Relaxed structures from a DFT study of one Ar atom in borophosphosilicate glass with three B and two P to 14 Si (modelled as Si28B6P4O75)

They can include metastable forms, forms that only their symmetry keeps from distorting, and reference structures, such as a clean host or a free molecule. Many lattices were held, and may come from another functional. Learned potentials proposed many of the starting structures, and made any amorphous part.

A cell of the film (6 B, 75 O, 4 P and 28 Si atoms), relaxed in r2SCAN+rVV10:
113
Lattice="11.586 -0.1033 0.2494 -0.1051 11.793 0.2544 0.2481 0.2535 11.7058" pbc="T T T"
O 8.382 1.163 0.441
Si 7.286 2.369 0.421
O -0.022 9.665 0.444
Si 1.847 6.981 0.732
O 2.149 8.603 0.807
O 0.267 6.728 0.896
O 1.887 11.082 0.876
O 5.891 1.762 1.014
O 9.562 7.987 1.056
Si 5.422 10.312 1.199
O 7.77 3.603 1.323
B 5.951 7.662 1.349
O 7.016 10.637 1.253
O 5.187 8.774 1.618
O 0.081 0.924 1.657
O 9.571 5.434 1.799
Si 10.386 6.797 1.792
Si 1.441 0.103 1.932
O 2.708 6.262 1.901
O 2.578 1.169 2.282
Si 8.94 4.056 2.341
O 4.763 11.329 2.279
Si 5.525 0.988 2.388
O 10.018 2.852 2.382
O 6.155 6.789 2.378
O 9.354 0.257 2.932
Si 10.515 1.404 2.878
O 6.839 0.855 3.287
B 3.182 1.749 3.346
O 4.537 1.866 3.321
O 10.651 7.323 3.336
O 1.08 10.837 3.374
Si 2.724 6.253 3.525
O 8.275 4.303 3.787
Si 5.7 7.063 3.928
Si 8.122 0.218 3.983
O 1.403 7.146 3.952
O 4.088 6.907 4.07
O 2.55 4.804 4.174
O 11.002 1.575 4.437
O 2.494 2.239 4.409
P 11.483 6.574 4.434
O 6.068 8.548 4.404
O 11.281 5.132 4.457
B 1.478 10.55 4.643
O 6.522 6.028 4.835
O 7.732 10.513 4.75
Si 7.549 4.819 5.123
O 2.729 10.902 5.062
O 8.53 1.168 5.235
Si 2.813 3.608 5.217
Si 6.513 9.698 5.426
O 0.572 9.92 5.445
Si 10.003 1.621 5.716
O 4.348 3.753 5.697
O 11.106 7.349 5.721
O 5.283 10.732 5.662
O 6.719 3.598 5.767
B 5.497 3.162 6.162
O 8.674 5.285 6.212
Si 0.301 8.604 6.321
Si 3.791 10.755 6.285
O 9.987 3.034 6.455
O 1.815 3.593 6.494
O 10.496 0.508 6.811
O 1.688 7.996 6.843
O 6.991 9.031 6.819
O 3.706 0.202 7.031
O 5.463 2.119 7.034
O 3.601 9.383 7.099
Si 9.444 4.313 7.264
B 2.782 8.412 7.557
O 0.884 1.379 7.763
O 10.873 8.813 7.754
Si 4.359 1.37 7.941
Si 1.709 2.786 7.893
O 10.766 5.011 7.954
P 11.01 0.764 8.274
O 3.169 2.363 8.411
O 8.392 3.923 8.412
Si 7.252 9.341 8.379
O 8.705 10.039 8.57
O 3.1 7.779 8.709
O 0.879 3.699 8.941
O 5.834 4.458 8.912
O 1.053 6.128 8.899
Si 10.244 9.712 8.906
O 6.064 10.306 8.898
O 3.566 5.226 9.036
O 11.102 11.098 9.044
O 10.19 1.615 9.123
O 7.263 7.987 9.247
O 5.094 0.813 9.255
P 11.568 4.883 9.305
B 4.899 5.358 9.336
Si 2.56 6.452 9.438
Si 7.344 4.275 9.562
O 5.258 6.46 10.084
Si 5.87 11.396 10.079
O 7.713 5.667 10.324
O 10.412 8.903 10.293
O 2.016 10.14 10.331
Si 6.772 6.977 10.398
O 10.771 4.936 10.517
O 7.366 11.831 10.532
O 7.241 3.085 10.624
O 2.548 6.641 11.029
O 5.13 10.793 11.395
O 6.753 7.719 11.825
Si 10.345 9.436 11.812
P 1.731 10.074 11.754
O 9.532 10.813 11.8
Si 8.209 11.706 11.911

A cell of the film with one added Ar (1 Ar, 6 B, 75 O, 4 P and 28 Si atoms), relaxed in r2SCAN+rVV10:
114
Lattice="11.586 -0.1033 0.2494 -0.1051 11.793 0.2544 0.2481 0.2535 11.7058" pbc="T T T"
O 8.383 1.169 0.437
Si 7.286 2.373 0.42
O -0.02 9.665 0.445
Si 1.848 6.976 0.726
O 2.152 8.598 0.8
O 0.268 6.726 0.892
O 1.891 11.074 0.893
O 5.893 1.766 1.017
O 9.562 7.99 1.058
Si 5.424 10.319 1.199
O 7.775 3.606 1.321
B 5.948 7.667 1.345
O 7.019 10.641 1.25
O 5.188 8.781 1.617
O 0.087 0.917 1.666
O 9.572 5.436 1.8
Si 10.388 6.798 1.789
O 2.709 6.256 1.895
Si 1.433 0.078 1.955
O 2.574 1.12 2.342
Si 8.945 4.055 2.339
O 4.768 11.334 2.281
Si 5.526 0.995 2.392
O 10.025 2.852 2.376
O 6.155 6.793 2.372
O 9.354 0.261 2.933
Si 10.518 1.405 2.879
O 6.84 0.863 3.29
O 4.537 1.874 3.324
O 10.655 7.324 3.334
B 3.185 1.732 3.38
O 1.052 10.8 3.382
Si 2.726 6.245 3.518
O 8.282 4.296 3.788
O 1.406 7.141 3.948
Si 5.702 7.062 3.923
Si 8.122 0.221 3.983
O 4.09 6.898 4.065
O 2.55 4.796 4.165
O 11.002 1.579 4.439
O 2.507 2.231 4.444
O 11.282 5.129 4.449
P 11.486 6.571 4.429
O 6.064 8.547 4.404
B 1.466 10.537 4.652
O 7.727 10.515 4.744
O 6.53 6.028 4.826
Si 7.553 4.818 5.12
O 2.72 10.899 5.056
O 8.531 1.168 5.237
Si 2.817 3.616 5.228
Si 6.508 9.701 5.422
O 0.57 9.92 5.475
Si 10.003 1.622 5.718
O 4.351 3.774 5.708
O 11.109 7.342 5.718
O 5.277 10.733 5.654
O 6.72 3.6 5.768
B 5.497 3.17 6.164
O 8.676 5.284 6.213
Si 0.299 8.591 6.33
Si 3.785 10.756 6.278
O 9.989 3.033 6.46
O 1.814 3.61 6.501
O 10.495 0.506 6.809
O 1.691 7.984 6.84
O 6.989 9.037 6.816
O 3.702 0.203 7.025
O 5.459 2.12 7.027
O 3.596 9.384 7.091
Si 9.442 4.313 7.267
B 2.777 8.415 7.556
O 0.884 1.383 7.757
O 10.867 8.786 7.763
Si 4.356 1.37 7.935
Si 1.707 2.79 7.893
O 10.762 5.01 7.96
P 11.014 0.756 8.271
O 3.167 2.364 8.408
O 8.389 3.921 8.414
Si 7.253 9.343 8.377
O 8.707 10.038 8.568
O 3.089 7.799 8.718
O 0.878 3.699 8.947
O 5.829 4.458 8.905
O 1.049 6.13 8.897
Si 10.246 9.705 8.905
O 6.066 10.308 8.9
O 3.566 5.246 8.999
O 11.114 11.086 9.028
O 10.193 1.597 9.13
O 5.093 0.815 9.249
O 7.262 7.987 9.24
P 11.567 4.885 9.31
B 4.896 5.366 9.319
Si 2.558 6.459 9.43
Si 7.337 4.275 9.56
O 5.253 6.463 10.072
Si 5.87 11.4 10.078
O 7.706 5.668 10.321
O 10.411 8.903 10.297
O 2.021 10.156 10.335
Si 6.767 6.98 10.392
O 10.774 4.939 10.524
O 7.367 11.836 10.529
O 7.232 3.087 10.625
O 2.549 6.637 11.022
O 5.13 10.803 11.396
Ar 3.252 3.406 11.659
O 6.743 7.723 11.817
Si 10.346 9.439 11.814
P 1.735 10.075 11.757
O 9.535 10.818 11.8
Si 8.211 11.711 11.907

A cell of the film with one added Ar (1 Ar, 6 B, 75 O, 4 P and 28 Si atoms), relaxed in r2SCAN+rVV10:
114
Lattice="11.586 -0.1033 0.2494 -0.1051 11.793 0.2544 0.2481 0.2535 11.7058" pbc="T T T"
O 8.658 1.452 0.251
Si 7.565 2.649 0.314
P 1.724 9.883 0.344
O 2.386 8.48 0.618
Si 2.002 6.893 0.786
Si 5.774 10.524 0.943
O 6.286 2.095 1.129
O 8.147 3.947 1.06
O 0.44 6.781 1.097
B 5.513 7.723 1.086
O 7.364 10.872 1.081
O 10.143 8.465 1.39
O 5.447 9.034 1.441
O 1.13 10.289 1.747
O 5.03 11.57 1.927
O 9.739 5.747 2.02
O 2.848 6.273 2.004
O 5.701 6.829 2.112
Si 10.644 7.068 2.053
O 11.523 0.724 2.179
Si 5.571 1.227 2.259
O 10.262 3.028 2.265
Si 9.19 4.243 2.259
O 2.517 0.582 2.376
Si 0.996 11.629 2.677
O 4.286 2.051 2.781
Si 10.38 1.57 2.947
O 9.017 0.662 2.951
B 3.08 1.544 3.144
O 6.502 1.069 3.574
Si 2.797 6.085 3.609
O 10.875 7.448 3.636
O 8.4 4.156 3.67
Si 5.67 7.016 3.732
O 2.489 4.579 4.036
Si 7.867 0.377 4.066
O 0.611 11.085 4.133
O 4.168 6.636 4.237
O 1.535 6.978 4.176
O 5.992 8.51 4.214
O 2.472 1.994 4.28
O 11.291 5.053 4.426
O 6.764 6.066 4.415
O 10.76 1.756 4.521
P 11.605 6.461 4.618
O 7.468 10.605 4.606
Si 7.636 4.817 4.918
Si 2.798 3.379 5.062
B 1.151 10.516 5.235
Si 6.355 9.644 5.285
O 8.386 1.043 5.451
O 4.343 3.597 5.462
O 6.701 3.692 5.584
O 5.024 10.492 5.648
O 2.441 10.742 5.604
Si 9.854 1.588 5.843
O 0.309 9.7 5.933
B 5.523 3.148 5.981
O 11.254 7.026 6.017
O 8.713 5.288 6.057
O 1.853 3.354 6.379
Si 3.723 10.641 6.587
O 9.772 2.946 6.662
Si 0.372 8.28 6.67
O 6.913 8.959 6.653
O 10.567 0.476 6.808
O 5.546 2.173 6.92
O 1.91 7.874 6.917
O 3.907 0.173 7.223
Si 9.28 4.346 7.255
O 3.611 9.385 7.619
O 1.028 1.184 7.769
Si 1.771 2.654 7.836
B 2.731 8.399 7.898
Si 4.54 1.46 7.966
O 10.607 4.959 8.013
Si 7.307 9.437 8.145
O 8.893 9.764 8.159
P 11.147 0.565 8.261
O 8.074 4.141 8.284
O 11.099 8.291 8.266
O 3.258 2.372 8.395
O 6.45 10.758 8.501
O 0.831 3.593 8.768
O 3.227 5.235 8.84
O 5.471 4.342 8.886
B 4.591 5.386 8.925
Si 10.273 9.502 8.928
O 11.23 10.84 8.868
O 5.011 6.684 9.092
O 5.474 1.094 9.23
O 10.38 1.336 9.226
O 0.749 5.997 9.201
O 2.601 7.889 9.153
P 11.394 4.636 9.34
O 7.012 8.348 9.298
Si 7.025 4.386 9.459
Si 2.29 6.357 9.577
Si 6.333 11.644 9.856
Si 6.233 7.16 10.048
O 7.967 0.15 10.085
O 7.198 5.859 10.104
O 10.557 4.409 10.505
O 10.005 9.077 10.458
O 7.234 3.264 10.569
O 5.64 10.858 11.083
O 2.564 6.302 11.164
O 0.663 9.799 11.253
O 2.844 11.102 11.418
O 5.611 7.562 11.488
Si 10.64 9.683 11.814
Si 8.619 11.952 11.792
Ar 8.332 7.377 12.023
O 10.037 11.169 11.955

A cell of the film with one added Ar (1 Ar, 6 B, 75 O, 4 P and 28 Si atoms), relaxed in r2SCAN+rVV10:
114
Lattice="11.586 -0.1033 0.2494 -0.1051 11.793 0.2544 0.2481 0.2535 11.7058" pbc="T T T"
O 8.648 1.228 0.308
Si 7.513 2.391 0.331
O 2.22 8.407 0.57
Si 1.945 6.795 0.715
O 6.169 1.732 0.946
O 0.369 6.549 0.89
O 9.852 8.076 1.109
O 7.919 3.653 1.229
B 6.066 7.771 1.188
Si 5.679 10.445 1.166
O 7.285 10.716 1.218
O 0.959 10.353 1.363
O 5.363 8.9 1.508
O 9.573 5.549 1.831
Si 10.548 6.8 1.822
O 2.806 6.206 1.946
O 2.261 0.718 2.019
O 11.217 0.571 2.059
O 6.22 6.838 2.175
Si 5.431 1.196 2.266
Si 9.022 4.118 2.303
O 4.992 11.408 2.28
O 10.145 2.959 2.362
Si 0.839 11.603 2.391
O 4.105 2.07 2.495
B 2.839 1.671 2.797
Si 10.214 1.461 2.946
O 8.757 0.728 3.027
O 10.905 7.246 3.364
O 6.319 1.391 3.616
Si 2.898 6.194 3.564
O 8.317 4.242 3.747
Si 5.853 7.157 3.737
O 0.669 10.923 3.827
O 2.205 2.22 3.869
Ar 9.432 9.598 3.907
O 4.274 6.891 4.021
O 1.591 7.066 4.075
O 6.207 8.679 4.107
Si 7.636 0.662 4.199
O 2.761 4.757 4.234
P 0.095 6.553 4.215
O 11.487 5.007 4.408
O 10.734 1.518 4.489
O 6.794 6.236 4.647
Si 2.799 3.306 4.926
O 7.12 10.979 4.922
Si 7.602 4.902 5.025
B 1.088 10.64 5.074
O 4.339 3.037 5.294
Si 6.153 9.755 5.294
O 8.288 1.404 5.491
O 4.639 10.274 5.463
O 6.549 3.858 5.617
O 2.235 11.173 5.571
Si 9.856 1.639 5.833
O 11.218 7.135 5.775
O 0.303 9.801 5.812
B 5.499 3.106 6.012
O 8.747 5.285 6.123
O 1.891 3.173 6.265
Si 0.258 8.365 6.515
Si 3.513 10.797 6.485
O 10.086 3.04 6.551
O 6.636 9.037 6.661
O 10.394 0.477 6.845
O 4.109 0.307 6.995
O 1.736 7.914 6.964
O 5.631 2.391 7.158
Si 9.488 4.365 7.228
O 3.213 9.671 7.598
O 0.94 1.115 7.729
Si 1.762 2.547 7.749
O 10.788 5.073 7.935
B 2.606 8.5 7.861
Si 4.578 1.485 7.983
O 10.83 8.342 8.001
O 8.674 9.918 8.05
Si 7.156 9.344 8.151
P 11.046 0.547 8.274
O 8.406 3.979 8.337
O 3.217 2.283 8.393
O 0.894 3.567 8.657
Si 10.049 9.513 8.773
O 6.162 10.414 8.832
O 5.879 4.498 8.928
O 3.644 5.309 8.879
O 11.064 10.808 8.86
O 1.069 5.979 8.987
O 2.873 7.868 9.033
O 7.197 7.991 9.018
P 11.601 4.717 9.24
O 5.406 0.973 9.261
O 10.34 1.341 9.267
B 4.954 5.424 9.282
Si 7.404 4.333 9.523
Si 2.562 6.354 9.502
O 5.29 6.52 10.045
Si 6.143 11.495 10.039
O 7.776 5.752 10.237
O 9.732 8.932 10.248
Si 6.818 7.055 10.27
O 10.808 4.595 10.45
O 7.71 11.738 10.443
O 7.392 3.123 10.559
O 2.564 10.815 10.896
O 2.65 6.274 11.101
O 0.438 9.438 11.086
O 5.408 10.974 11.374
Si 10.414 9.387 11.635
O 6.87 7.866 11.656
P 1.76 9.968 11.751
O 9.904 10.887 11.924
Si 8.52 11.733 11.864

A cell of the film (6 B, 75 O, 4 P and 28 Si atoms), relaxed in r2SCAN+rVV10:
113
Lattice="11.586 -0.1033 0.2494 -0.1051 11.793 0.2544 0.2481 0.2535 11.7058" pbc="T T T"
O 8.62 1.351 0.278
Si 7.466 2.494 0.332
O 2.241 8.459 0.633
Si 1.863 6.865 0.758
O 6.158 1.816 0.997
O 0.289 6.723 1.027
Si 5.73 10.42 1.106
O 7.904 3.775 1.186
O 9.793 8.261 1.204
O 7.314 10.797 1.184
B 6.052 7.708 1.261
O 1.004 10.375 1.541
O 5.457 8.899 1.557
O 9.498 5.693 1.879
O 2.725 6.191 1.944
Si 10.448 6.968 1.923
O 11.466 0.792 2.045
O 4.99 11.399 2.164
O 2.447 0.631 2.253
Si 5.523 1.128 2.297
O 10.127 3.06 2.3
Si 8.995 4.217 2.288
O 6.091 6.767 2.254
Si 0.928 11.672 2.52
O 4.261 2.004 2.771
O 9.008 0.644 2.934
Si 10.346 1.581 2.894
B 3.004 1.573 3.055
O 10.732 7.425 3.486
O 6.526 1.147 3.568
Si 2.74 6.136 3.562
O 8.278 4.268 3.732
Si 5.701 7.043 3.82
O 1.458 7.064 4.04
O 0.563 11.061 3.962
Si 7.876 0.427 4.073
O 2.357 2.087 4.138
O 4.126 6.754 4.087
O 2.505 4.683 4.173
O 5.989 8.565 4.221
O 10.819 1.696 4.446
O 11.256 5.106 4.374
P 11.531 6.53 4.501
O 7.474 10.663 4.635
O 6.629 6.105 4.73
Si 2.787 3.363 5.049
Si 7.575 4.846 5.053
B 1.132 10.597 5.099
Si 6.32 9.724 5.268
O 8.43 1.13 5.428
O 4.352 3.421 5.421
O 2.421 10.892 5.429
O 5.01 10.633 5.548
O 6.692 3.674 5.699
Si 9.935 1.603 5.787
O 11.19 7.161 5.875
O 0.334 9.813 5.882
B 5.518 3.104 6.06
O 8.714 5.287 6.139
O 1.876 3.261 6.385
Si 3.676 10.748 6.445
O 9.979 2.999 6.54
Si 0.319 8.37 6.578
O 6.794 9.013 6.641
O 10.603 0.482 6.772
O 1.827 7.912 6.891
O 3.843 0.243 7.137
O 5.552 2.207 7.076
Si 9.432 4.329 7.233
O 3.567 9.448 7.401
O 0.996 1.162 7.847
B 2.755 8.436 7.765
Si 1.771 2.614 7.864
O 10.745 5.013 7.941
Si 4.498 1.43 8.018
O 10.988 8.359 8.137
Si 7.241 9.372 8.143
O 8.783 9.879 8.068
P 11.093 0.58 8.261
O 8.347 3.942 8.339
O 3.239 2.356 8.474
O 6.269 10.53 8.702
O 0.875 3.602 8.78
Si 10.145 9.533 8.839
O 5.813 4.537 8.861
O 3.571 5.333 8.933
O 1.014 6.034 8.93
O 11.12 10.857 8.9
O 2.869 7.895 9.007
O 7.16 8.094 9.112
O 10.279 1.38 9.162
O 5.355 0.949 9.292
P 11.557 4.76 9.266
B 4.894 5.451 9.278
Si 7.329 4.356 9.486
Si 2.488 6.406 9.508
O 5.254 6.537 10.046
Si 6.184 11.508 9.989
O 7.742 5.778 10.158
Si 6.782 7.069 10.291
O 9.789 9.005 10.323
O 7.726 11.831 10.418
O 10.77 4.706 10.484
O 7.262 3.189 10.57
O 2.484 6.361 11.108
O 2.597 10.936 11.081
O 0.46 9.559 11.212
O 5.499 10.824 11.28
O 6.861 7.747 11.741
Si 10.428 9.523 11.709
Si 8.532 11.851 11.84
P 1.788 10.051 11.892
O 9.938 11.044 11.914

A cell of the film with one added Ar (1 Ar, 6 B, 75 O, 4 P and 28 Si atoms), relaxed in r2SCAN+rVV10:
114
Lattice="11.5217 0.0742 -0.0318 0.0749 11.6752 -0.374 -0.0308 -0.3733 11.58" pbc="T T T"
O 1.988 3.345 0.218
Si 8.479 8.11 0.244
O 4.164 7.7 0.33
O 3.769 10.433 0.292
O 6.312 11.075 0.253
Si 7.165 0.714 0.392
Si 3.574 3.638 0.366
O 1.843 6.594 0.368
Si 0.271 0.743 0.469
O 3.902 5.225 0.49
O 9.154 9.549 0.468
O 11.124 11.295 0.83
P 3.336 6.633 0.856
O 8.6 0.457 1.079
O 9.472 5.105 1.089
O 6.464 1.969 1.16
Si 5.035 10.778 1.207
Si 9.594 10.905 1.205
B 1.134 3.181 1.284
O 0.366 2.064 1.398
O 4.074 2.976 1.746
O 8.259 7.394 1.686
Si 5.247 1.991 2.232
O 1.113 4.129 2.264
Si 8.818 5.982 2.281
O 5.429 9.689 2.343
O 4.654 0.498 2.386
O 3.152 6.629 2.421
Ar 1.591 9.342 2.462
O 9.475 10.721 2.803
O 7.548 5.212 2.928
O 10.005 6.261 3.334
O 5.287 5.505 3.442
O 5.731 2.534 3.686
B 6.588 5.844 3.675
Si 3.772 5.902 3.744
B 5.322 9.786 3.707
Si 1.445 3.98 3.841
O 2.904 4.61 4.123
O 11.36 0.457 4.164
O 1.546 2.413 4.196
O 4.202 10.355 4.245
Si 10.292 11.048 4.154
O 6.935 6.825 4.54
O 6.316 9.346 4.521
O 0.335 4.773 4.695
Si 10.547 5.796 4.777
O 10.98 9.705 4.753
Si 0.959 1.174 5.037
O 3.604 6.956 5.002
O 6.913 0.963 5.16
P 5.755 2.034 5.167
O 8.726 8.571 5.247
O 4.443 1.21 5.312
Si 7.163 8.217 5.29
Si 3.745 11.489 5.281
O 2.114 0.134 5.441
O 9.364 4.97 5.489
O 10.948 7.146 5.582
O 9.235 -0.047 5.673
Si 10.266 8.607 5.706
Si 8.175 1.026 6.233
O 8.803 2.501 6.205
O 5.928 3.073 6.165
O 0.253 1.773 6.355
O 5.288 5.734 6.49
P 4.122 6.607 6.455
Si 9.183 3.971 6.75
O 4.013 11.037 6.798
O 6.791 8.194 6.873
O 4.404 8.006 7.096
O 2.878 6.021 7.211
O 10.41 9.076 7.242
O 1.757 3.666 7.393
Si 0.376 2.868 7.519
O 10.653 3.948 7.471
O 7.594 0.525 7.637
O 8.101 4.629 7.724
B 5.71 8.024 7.675
Si 2.736 4.687 8.16
O 10.898 -0.166 8.512
O 4.12 3.96 8.454
Si 10.25 10.061 8.485
O 6.028 10.687 8.483
Si 4.534 -0.232 8.615
O 4.791 1.366 8.573
Si 7.482 11.409 8.652
O 9.415 1.843 8.926
O 0.412 1.99 8.922
O 8.7 10.338 8.854
O 5.784 7.884 9.007
Si 4.969 2.828 9.225
Si 7.534 4.517 9.224
P 10.678 1.202 9.26
O 6.496 3.293 9.352
O 3.569 11 9.386
O 2.081 5.145 9.556
O 6.802 5.88 9.682
O 11.094 9.47 9.721
B 6.574 7.206 9.89
O 0.52 7.253 9.88
B 0.674 8.602 9.963
O 8.812 4.3 10.196
O 1.896 9.123 10.249
O 7.289 0.612 10.39
Si 1.049 5.885 10.534
O 4.339 2.661 10.713
Si 2.761 10.427 10.654
O 10.817 0.873 10.758
O 11.326 4.974 10.802
O 9.459 6.771 10.993
O 7.097 7.887 10.956
Si 9.753 5.177 11.142
O 1.687 -0.076 11.535

A cell of the film with one added Ar (1 Ar, 6 B, 75 O, 4 P and 28 Si atoms), relaxed in r2SCAN+rVV10:
114
Lattice="11.5217 0.0742 -0.0318 0.0749 11.6752 -0.374 -0.0308 -0.3733 11.58" pbc="T T T"
O 1.998 3.349 0.225
Si 8.491 8.116 0.227
O 4.168 7.699 0.303
O 3.765 10.42 0.325
O 6.316 11.061 0.263
Si 7.171 0.697 0.383
Si 3.581 3.651 0.383
O 1.837 6.612 0.357
Si 0.3 0.725 0.461
O 9.19 9.541 0.456
O 3.886 5.236 0.557
O 11.157 11.276 0.829
P 3.324 6.66 0.86
O 8.623 0.435 1.028
O 9.462 5.121 1.084
O 6.486 1.953 1.165
Si 5.042 10.77 1.225
Si 9.619 10.9 1.188
B 1.138 3.174 1.283
O 0.4 2.038 1.398
O 4.092 2.964 1.746
O 8.262 7.414 1.672
Si 5.267 1.985 2.236
O 1.076 4.128 2.255
Si 8.797 5.996 2.27
O 4.672 0.494 2.399
O 3.121 6.717 2.424
O 5.434 9.684 2.365
O 9.484 10.75 2.789
O 7.504 5.246 2.894
Ar 9.297 2.647 3.146
O 9.973 6.259 3.338
O 5.25 5.563 3.425
O 5.753 2.537 3.687
B 6.556 5.884 3.652
Si 3.735 5.955 3.735
B 5.297 9.793 3.726
Si 1.423 3.994 3.831
O 2.875 4.65 4.086
Si 10.318 11.05 4.137
O 11.415 0.429 4.157
O 1.55 2.432 4.198
O 4.162 10.364 4.235
O 6.926 6.851 4.524
O 6.273 9.365 4.57
O 0.31 4.776 4.692
O 10.98 9.686 4.716
Si 10.519 5.793 4.778
Si 0.966 1.193 5.044
O 3.562 6.981 5.013
O 6.944 0.968 5.156
P 5.782 2.034 5.168
O 8.707 8.601 5.247
O 4.476 1.202 5.315
Si 7.148 8.23 5.301
Si 3.753 11.499 5.294
O 2.128 0.184 5.499
O 9.34 4.968 5.497
O 10.917 7.143 5.583
O 9.277 -0.024 5.66
Si 10.254 8.613 5.691
Si 8.199 1.023 6.237
O 5.95 3.071 6.168
O 0.216 1.804 6.335
O 8.798 2.506 6.262
O 5.265 5.73 6.454
P 4.106 6.611 6.452
Si 9.169 3.987 6.772
O 4.04 11.027 6.801
O 6.793 8.172 6.887
O 4.403 8.003 7.1
O 2.873 6.023 7.226
O 10.414 9.093 7.221
O 1.744 3.672 7.383
Si 0.358 2.882 7.513
O 10.641 3.971 7.49
O 7.617 0.49 7.629
O 8.09 4.662 7.738
B 5.707 8.012 7.682
Si 2.737 4.676 8.158
Si 4.63 11.421 8.25
O 4.118 3.935 8.428
O 10.905 -0.163 8.507
Si 10.267 10.06 8.478
O 6.049 10.661 8.477
O 4.798 1.346 8.605
Si 7.498 11.39 8.651
O 0.407 1.996 8.911
O 8.721 10.329 8.872
O 9.411 1.833 8.951
O 5.77 7.861 9.013
Si 4.971 2.823 9.225
Si 7.528 4.52 9.238
P 10.683 1.2 9.264
O 6.5 3.287 9.344
O 3.602 10.954 9.395
O 2.095 5.118 9.567
O 6.79 5.869 9.725
O 11.127 9.464 9.7
O 0.533 7.236 9.845
B 6.568 7.202 9.903
B 0.696 8.584 9.947
O 8.813 4.291 10.198
O 1.917 9.092 10.261
O 7.276 0.601 10.381
Si 1.054 5.876 10.524
O 4.347 2.702 10.719
Si 2.781 10.398 10.662
O 10.842 0.867 10.759
O 11.328 4.971 10.8
O 7.108 7.907 10.943
O 9.46 6.77 10.971
Si 9.754 5.178 11.136
O 1.709 -0.092 11.512

A cell of the film with one added Ar (1 Ar, 6 B, 75 O, 4 P and 28 Si atoms), relaxed in r2SCAN+rVV10:
114
Lattice="11.5217 0.0742 -0.0318 0.0749 11.6752 -0.374 -0.0308 -0.3733 11.58" pbc="T T T"
O 1.998 3.362 0.243
O 4.159 7.717 0.297
Si 8.508 8.107 0.252
O 3.766 10.458 0.305
O 6.321 11.084 0.272
Si 7.174 0.724 0.402
Si 3.582 3.66 0.398
O 1.836 6.616 0.368
Si 0.278 0.743 0.453
O 3.892 5.248 0.543
O 9.191 9.542 0.476
O 11.155 11.286 0.829
P 3.328 6.669 0.858
O 8.624 0.453 1.051
O 9.486 5.098 1.084
O 6.489 1.977 1.187
Si 5.037 10.794 1.218
Si 9.618 10.909 1.198
B 1.116 3.192 1.284
O 0.346 2.074 1.37
O 8.284 7.391 1.692
O 4.092 2.988 1.768
Si 5.268 2.006 2.253
O 1.061 4.136 2.269
Si 8.825 5.968 2.276
O 5.411 9.693 2.35
O 4.67 0.513 2.403
O 3.144 6.716 2.425
O 9.485 10.751 2.797
O 7.54 5.204 2.902
O 10.005 6.235 3.338
O 5.266 5.504 3.383
B 6.566 5.843 3.625
O 5.759 2.55 3.706
Si 3.765 5.931 3.72
B 5.267 9.789 3.71
Si 1.427 3.998 3.839
O 2.884 4.644 4.082
Si 10.306 11.061 4.149
O 11.386 0.458 4.165
O 1.553 2.432 4.197
O 4.132 10.361 4.22
O 6.894 6.837 4.483
O 6.235 9.351 4.555
O 0.332 4.783 4.721
O 10.982 9.706 4.741
Si 10.531 5.791 4.79
Si 0.959 1.2 5.047
O 3.64 6.952 5.007
O 8.704 8.587 5.101
O 6.922 0.948 5.165
P 5.769 2.023 5.178
Si 7.15 8.219 5.237
O 4.45 1.207 5.285
Si 3.742 11.501 5.281
O 2.112 0.178 5.502
O 9.349 4.959 5.496
O 10.899 7.155 5.591
O 9.253 -0.035 5.671
Si 10.211 8.617 5.664
Si 8.179 1.018 6.244
O 8.794 2.499 6.231
O 5.938 3.035 6.204
O 0.224 1.815 6.341
P 4.178 6.568 6.445
O 5.325 5.672 6.451
Si 9.169 3.973 6.767
O 6.871 8.164 6.84
O 4.073 11.043 6.782
Ar 1.735 9.066 6.992
O 4.495 7.957 7.088
O 2.928 6.005 7.212
O 10.225 9.089 7.204
O 1.745 3.679 7.413
Si 0.361 2.883 7.526
O 10.637 3.962 7.495
O 7.6 0.498 7.643
O 8.086 4.639 7.736
B 5.8 7.997 7.655
Si 2.753 4.681 8.168
O 10.863 -0.176 8.475
O 4.128 3.937 8.452
Si 10.207 10.057 8.468
O 6.031 10.679 8.511
Si 4.54 -0.247 8.625
O 4.781 1.352 8.621
Si 7.475 11.418 8.678
O 9.402 1.839 8.936
O 0.4 1.972 8.91
O 8.689 10.358 8.93
O 5.881 7.884 8.986
P 10.664 1.184 9.245
Si 4.975 2.822 9.248
Si 7.538 4.508 9.242
O 6.505 3.281 9.365
O 3.551 10.949 9.362
O 2.116 5.152 9.569
O 6.805 5.86 9.731
O 11.098 9.451 9.659
O 0.532 7.242 9.849
B 6.614 7.198 9.906
B 0.671 8.594 9.949
O 8.83 4.291 10.194
O 1.872 9.12 10.307
O 7.262 0.642 10.401
Si 1.062 5.888 10.528
O 10.816 0.832 10.736
O 4.348 2.696 10.741
Si 2.755 10.425 10.661
O 11.345 4.968 10.794
O 9.48 6.766 10.993
O 7.121 7.885 10.974
Si 9.771 5.17 11.139
O 1.701 -0.051 11.519
